Relaxed structures: Fd-3m Si(100) on I41/a CaMoO4(001)

2 cells of Si(100) on 1 of CaMoO4(001), with [010] along [100]; the film is strained by −4.1% and −4.1% in the plane and +3.6% along its normal. The learned potential PET-MAD placed the film on the substrate, for up to three pairs of terminations. DFT then relaxed up to 6 Å on each side of the interface, with the rest of the substrate held and the rest of the film rigid, and the same atoms of each slab alone.

The interface (Ca7H4Mo7O28Si34), relaxed in r2SCAN+rVV10:
80
Lattice="5.2092 0 0 0 5.2092 0 0 0 57.6" pbc="T T F"
O 4.327 1.164 6.8
O 0.876 4.057 6.798
Mo 5.205 0.004 7.773
Ca 2.602 2.605 7.826
O 1.283 0.893 8.677
O 3.923 4.317 8.676
O 3.955 1.758 9.612
O 1.255 3.451 9.614
Ca 2.603 0 10.55
Mo 0 2.604 10.554
O 0.802 1.357 11.526
O 4.406 3.852 11.526
O 3.404 1.343 12.435
O 1.805 3.866 12.435
Ca 0 0 13.403
Mo 2.605 2.605 13.403
O 1.343 1.805 14.371
O 3.866 3.404 14.371
O 3.866 0.799 15.261
O 1.343 4.41 15.261
Mo 2.605 0 16.229
Ca 0 2.605 16.229
O 1.805 1.262 17.197
O 3.404 3.947 17.197
O 4.41 1.262 18.087
O 0.799 3.947 18.087
Mo 0 0 19.055
Ca 2.605 2.605 19.055
O 1.262 0.799 20.023
O 3.947 4.41 20.023
O 3.995 1.746 20.897
O 1.214 3.464 20.897
Ca 2.605 0.002 21.867
Mo 5.209 2.606 21.863
O 1.02 1.508 22.879
O 4.19 3.706 22.879
O 3.579 1.199 23.692
O 1.631 4.016 23.693
Mo 2.604 2.607 24.254
Ca 0 0.003 24.531
O 1.436 1.528 25.582
O 3.773 3.687 25.583
Si 1.806 0.94 27.086
Si 3.403 4.275 27.085
Si 0 0.004 28.289
Si 2.604 2.608 28.492
Si 3.984 1.312 29.799
Si 1.224 3.904 29.799
Si 2.604 0.004 31.161
Si 5.209 2.608 31.244
Si 1.302 1.306 32.602
Si 3.906 3.911 32.602
Si 5.209 0.004 34.009
Si 2.604 2.608 34.009
Si 3.906 1.306 35.415
Si 1.302 3.911 35.415
Si 2.604 0.004 36.821
Si 5.209 2.608 36.821
Si 1.302 1.306 38.227
Si 3.906 3.911 38.227
Si 5.209 0.004 39.634
Si 2.604 2.608 39.634
Si 3.906 1.306 41.04
Si 1.302 3.911 41.04
Si 2.604 0.004 42.446
Si 5.209 2.608 42.446
Si 1.302 1.306 43.852
Si 3.906 3.911 43.852
Si 0.002 0.002 45.252
Si 2.607 2.607 45.252
Si 3.93 1.325 46.654
Si 1.326 3.929 46.654
Si 2.634 0.02 48.052
Si 0.03 2.624 48.052
Si 1.093 1.083 49.392
Si 3.698 3.688 49.392
H 0.046 0.042 49.563
H 2.65 2.646 49.563
H 1.442 1.426 50.792
H 4.047 4.031 50.792

The strained slab of Fd-3m Si(100) alone (H4Si34), relaxed in r2SCAN+rVV10:
38
Lattice="5.2092 0 0 0 5.2092 0 0 0 38.4" pbc="T T F"
Si 3.564 4.251 7.245
Si 2.005 0.6 8.005
Si 2.671 2.683 8.774
Si 5.132 5.143 8.774
Si 3.978 1.358 10.207
Si 1.246 3.834 10.208
Si 2.602 0.002 11.557
Si 5.208 2.605 11.687
Si 1.299 1.302 13.024
Si 3.904 3.907 13.024
Si 5.206 0 14.43
Si 2.601 2.605 14.43
Si 3.904 1.302 15.836
Si 1.299 3.907 15.836
Si 2.601 0 17.242
Si 5.206 2.605 17.242
Si 1.299 1.302 18.649
Si 3.904 3.907 18.649
Si 5.206 0 20.055
Si 2.601 2.605 20.055
Si 3.904 1.302 21.461
Si 1.299 3.907 21.461
Si 2.601 0 22.867
Si 5.206 2.605 22.867
Si 1.299 1.302 24.274
Si 3.904 3.907 24.274
Si 2.604 2.603 25.673
Si 5.208 5.208 25.673
Si 3.928 1.321 27.075
Si 1.323 3.926 27.075
Si 2.632 0.016 28.474
Si 0.027 2.621 28.474
Si 1.091 1.079 29.813
Si 3.695 3.684 29.813
H 0.043 0.038 29.985
H 2.648 2.643 29.985
H 1.44 1.423 31.213
H 4.044 4.027 31.213
